Relaxed point defects in Zr2AlFe3 (P63/mmc)

Each is one defect in a periodic cell, named by the atoms that it adds and removes. Nearby atoms may have rearranged, and its site needn't be the most stable one. Unless it was free, the lattice is the bulk crystal's, which may come from another functional.

One Zr vacancy (Al16Fe48Zr31), relaxed in r2SCAN:
95
Lattice="5.0538 -8.7535 0 -10.1076 0 0 0 0 -16.5833" pbc="T T T"
Al -2.512 -4.368 -16.565
Al 2.512 -4.368 -16.565
Al 0 -0.018 -16.565
Zr 0 -5.862 -16.064
Zr -7.558 -1.446 -16.064
Zr -2.55 -1.446 -16.064
Fe -3.731 -8.047 -14.518
Fe -1.294 -8.006 -14.512
Fe 1.294 -8.006 -14.512
Fe 3.731 -8.047 -14.518
Fe -2.477 -5.875 -14.518
Fe 2.477 -5.875 -14.518
Fe -6.308 -3.585 -14.518
Fe -3.8 -3.585 -14.518
Fe -1.218 -3.621 -14.517
Fe 1.218 -3.621 -14.517
Fe -5.054 -1.494 -14.512
Fe 0 -1.511 -14.517
Zr -5.054 -5.836 -13.272
Zr 0 -5.84 -12.951
Zr -7.577 -1.457 -12.951
Zr -2.531 -1.457 -12.951
Al -5.054 -8.743 -12.445
Al -7.572 -4.382 -12.445
Al -2.536 -4.382 -12.445
Al -5.054 0 -12.424
Zr -2.552 -7.28 -11.919
Zr 2.552 -7.28 -11.919
Zr -5.054 -2.946 -11.919
Zr 0 -2.918 -11.924
Fe -5.054 -7.251 -10.37
Fe -6.28 -5.128 -10.37
Fe -3.828 -5.128 -10.37
Fe -1.231 -5.128 -10.354
Fe 1.231 -5.128 -10.354
Fe -7.578 -2.879 -10.354
Fe -2.529 -2.879 -10.354
Fe -8.809 -0.747 -10.354
Fe -1.298 -0.747 -10.354
Fe 0 -7.255 -10.345
Fe -6.352 -0.749 -10.345
Fe -3.756 -0.749 -10.345
Zr -2.527 -7.295 -8.832
Zr 2.527 -7.295 -8.832
Zr -5.054 -2.917 -8.832
Zr 0 -2.918 -8.839
Al -5.054 -8.751 -8.298
Al -7.578 -4.378 -8.298
Al -2.529 -4.378 -8.298
Al -5.054 0 -8.285
Zr -5.054 -5.836 -7.771
Zr 0 -5.834 -7.749
Zr -7.582 -1.46 -7.749
Zr -2.526 -1.46 -7.749
Fe -3.755 -8.004 -6.236
Fe -1.295 -8.006 -6.223
Fe 1.295 -8.006 -6.223
Fe 3.755 -8.004 -6.236
Fe -2.526 -5.876 -6.236
Fe 2.526 -5.876 -6.236
Fe -6.282 -3.626 -6.236
Fe -3.825 -3.626 -6.236
Fe -1.228 -3.627 -6.234
Fe 1.228 -3.627 -6.234
Fe -5.054 -1.496 -6.223
Fe 0 -1.5 -6.234
Zr -5.054 -5.836 -4.699
Zr 0 -5.845 -4.659
Zr -7.573 -1.454 -4.659
Zr -2.535 -1.454 -4.659
Al -2.523 -4.375 -4.151
Al 2.523 -4.375 -4.151
Al 0 -0.004 -4.151
Al -5.054 0 -4.124
Zr -2.536 -7.289 -3.579
Zr 2.536 -7.289 -3.579
Zr -5.054 -2.929 -3.579
Zr 0 -2.918 -3.615
Fe -5.054 -7.266 -2.087
Fe -6.293 -5.12 -2.087
Fe -3.815 -5.12 -2.087
Fe 0 -7.247 -2.039
Fe -1.233 -5.124 -2.048
Fe 1.233 -5.124 -2.048
Fe -7.581 -2.882 -2.048
Fe -2.527 -2.882 -2.048
Fe -6.359 -0.753 -2.039
Fe -3.749 -0.753 -2.039
Fe -8.814 -0.747 -2.048
Fe -1.294 -0.747 -2.048
Zr 0 -2.918 -0.519
Zr -2.705 -7.192 -0.447
Zr 2.705 -7.192 -0.447
Zr -5.054 -3.124 -0.447
Al -5.054 0 0.001

One Fe vacancy (Al16Fe47Zr32, net moment 1.3 μB), relaxed in r2SCAN:
95
Lattice="5.0538 -8.7535 0 -10.1076 0 0 0 0 -16.5833" pbc="T T T"
Zr -5.083 -5.84 -16.057
Zr 0.029 -5.84 -16.057
Zr -2.527 -1.461 -16.058
Zr -7.581 -1.439 -16.047
Fe -3.759 -7.99 -14.532
Fe -1.295 -7.99 -14.532
Fe 1.292 -8.004 -14.524
Fe 3.761 -8.004 -14.524
Fe 2.527 -5.875 -14.528
Fe -6.283 -3.627 -14.523
Fe -3.845 -3.639 -14.532
Fe -1.209 -3.639 -14.532
Fe 1.229 -3.627 -14.523
Fe -5.046 -1.498 -14.524
Fe -0.008 -1.498 -14.524
Zr -2.527 -1.466 -12.953
Zr -7.581 -1.439 -12.952
Zr -5.087 -5.842 -12.938
Zr 0.033 -5.842 -12.938
Al 0.003 -8.752 -12.431
Al 5.051 -8.752 -12.431
Al -7.581 -4.374 -12.436
Al -2.527 -4.367 -12.434
Zr -2.527 -7.305 -11.857
Zr 2.527 -7.304 -11.913
Zr -5.054 -2.92 -11.917
Zr 0 -2.92 -11.917
Fe -6.28 -5.129 -10.355
Fe -3.821 -5.125 -10.351
Fe -1.233 -5.125 -10.351
Fe 1.226 -5.129 -10.355
Fe -7.581 -2.877 -10.351
Fe -5.056 -7.257 -10.338
Fe 0.002 -7.257 -10.338
Fe -2.527 -2.87 -10.337
Fe -8.81 -0.746 -10.348
Fe -6.352 -0.746 -10.348
Fe -3.756 -0.75 -10.345
Fe -1.298 -0.75 -10.345
Zr -2.527 -7.295 -8.803
Zr 2.527 -7.3 -8.825
Zr -5.053 -2.918 -8.828
Zr -0.001 -2.918 -8.828
Al -2.527 -4.377 -8.29
Al 2.527 -4.38 -8.295
Al -5.055 -0.004 -8.287
Al 0.001 -0.004 -8.287
Zr -5.057 -5.835 -7.757
Zr 0.003 -5.835 -7.757
Zr -7.581 -1.465 -7.754
Zr -2.527 -1.461 -7.755
Fe -3.757 -8.006 -6.232
Fe -1.297 -8.006 -6.232
Fe 1.298 -8.006 -6.234
Fe 3.755 -8.006 -6.234
Fe -2.527 -5.875 -6.233
Fe 2.527 -5.877 -6.232
Fe -6.284 -3.631 -6.233
Fe -3.825 -3.631 -6.232
Fe -1.228 -3.631 -6.232
Fe 1.231 -3.631 -6.233
Fe -5.055 -1.503 -6.232
Fe 0.001 -1.503 -6.232
Zr -5.056 -5.838 -4.668
Zr 0.002 -5.838 -4.668
Zr -7.581 -1.463 -4.664
Zr -2.527 -1.462 -4.672
Al -2.527 -4.381 -4.142
Al 2.527 -4.379 -4.14
Al -5.053 -0.004 -4.148
Al -0.001 -0.004 -4.148
Zr -2.527 -7.3 -3.644
Zr 2.527 -7.297 -3.624
Zr -5.052 -2.922 -3.622
Zr -0.001 -2.922 -3.622
Fe -5.057 -7.257 -2.066
Fe 0.003 -7.257 -2.066
Fe -6.283 -5.128 -2.053
Fe 1.229 -5.128 -2.053
Fe -7.581 -2.875 -2.053
Fe -2.527 -2.872 -2.071
Fe -8.811 -0.748 -2.06
Fe -6.35 -0.748 -2.06
Fe -3.755 -0.75 -2.061
Fe -1.298 -0.75 -2.061
Fe -3.824 -5.13 -2.05
Fe -1.23 -5.13 -2.05
Zr -2.527 -7.311 -0.594
Zr 2.527 -7.3 -0.535
Zr -5.05 -2.922 -0.53
Zr -0.004 -2.922 -0.53
Al 0.003 -8.751 -0.007
Al 5.051 -8.751 -0.007
Al -7.581 -4.372 0.001
Al -2.527 -4.364 -0.015

One Al vacancy (Al15Fe48Zr32), relaxed in r2SCAN:
95
Lattice="5.0538 -8.7535 0 -10.1076 0 0 0 0 -16.5833" pbc="T T T"
Al -7.58 -4.376 -16.58
Al -2.528 -4.376 -16.58
Al -5.054 -0.001 -16.58
Al 0 0 -16.56
Zr -5.054 -5.834 -16.034
Zr 0 -5.836 -16.039
Zr -7.58 -1.46 -16.034
Zr -2.528 -1.46 -16.034
Fe -3.769 -8.011 -14.475
Fe -1.3 -8.006 -14.522
Fe 1.3 -8.006 -14.522
Fe 3.769 -8.011 -14.475
Fe -2.53 -5.876 -14.522
Fe 2.53 -5.876 -14.522
Fe -6.285 -3.629 -14.521
Fe -3.822 -3.629 -14.521
Fe -1.23 -3.624 -14.522
Fe 1.23 -3.624 -14.522
Fe -5.054 -1.496 -14.521
Fe 0 -1.484 -14.475
Zr -5.054 -5.834 -12.95
Zr 0 -5.836 -12.952
Zr -7.579 -1.46 -12.95
Zr -2.529 -1.46 -12.95
Al -2.527 -4.377 -12.437
Al 2.527 -4.377 -12.437
Al -5.054 0 -12.437
Zr -2.525 -7.294 -11.925
Zr 2.525 -7.294 -11.925
Zr -5.054 -2.918 -11.923
Zr 0 -2.92 -11.925
Fe -5.054 -7.269 -10.4
Fe 0 -7.258 -10.354
Fe -6.284 -5.129 -10.353
Fe -3.824 -5.129 -10.353
Fe -1.231 -5.125 -10.354
Fe 1.231 -5.125 -10.354
Fe -7.584 -2.877 -10.353
Fe -2.524 -2.877 -10.353
Fe -8.822 -0.742 -10.4
Fe -6.354 -0.747 -10.353
Fe -3.754 -0.747 -10.353
Fe -1.285 -0.742 -10.4
Zr -2.526 -7.294 -8.841
Zr 2.526 -7.294 -8.841
Zr -5.054 -2.918 -8.836
Zr 0 -2.919 -8.841
Al 0 -8.752 -8.295
Al -2.526 -4.377 -8.295
Al 2.526 -4.377 -8.295
Al 0 0 -8.315
Zr -5.054 -5.832 -7.763
Zr 0 -5.836 -7.761
Zr -7.577 -1.461 -7.763
Zr -2.53 -1.461 -7.763
Fe -3.757 -8.005 -6.248
Fe -1.297 -8.004 -6.236
Fe 1.297 -8.004 -6.236
Fe 3.757 -8.005 -6.248
Fe -2.526 -5.875 -6.236
Fe 2.526 -5.875 -6.236
Fe -6.282 -3.627 -6.237
Fe -3.826 -3.627 -6.237
Fe -1.229 -3.628 -6.236
Fe 1.229 -3.628 -6.236
Fe -5.054 -1.5 -6.237
Fe 0 -1.498 -6.248
Zr -5.054 -5.835 -4.67
Zr 0 -5.836 -4.667
Zr -7.58 -1.459 -4.67
Zr -2.527 -1.459 -4.67
Al -2.527 -4.377 -4.146
Al 2.527 -4.377 -4.146
Al -5.054 0 -4.146
Al 0 0 -4.146
Zr -2.527 -7.294 -3.622
Zr 2.527 -7.294 -3.622
Zr -5.054 -2.918 -3.624
Zr 0 -2.918 -3.622
Fe 0 -7.253 -2.055
Fe -6.283 -5.125 -2.055
Fe -3.825 -5.125 -2.055
Fe -1.228 -5.127 -2.055
Fe 1.228 -5.127 -2.055
Fe -7.58 -2.878 -2.055
Fe -2.528 -2.878 -2.055
Fe -6.351 -0.75 -2.055
Fe -3.757 -0.75 -2.055
Fe -5.054 -7.256 -2.043
Fe -8.811 -0.749 -2.043
Fe -1.297 -0.749 -2.043
Zr -2.523 -7.293 -0.528
Zr 2.523 -7.293 -0.528
Zr -5.054 -2.918 -0.531
Zr 0 -2.922 -0.528
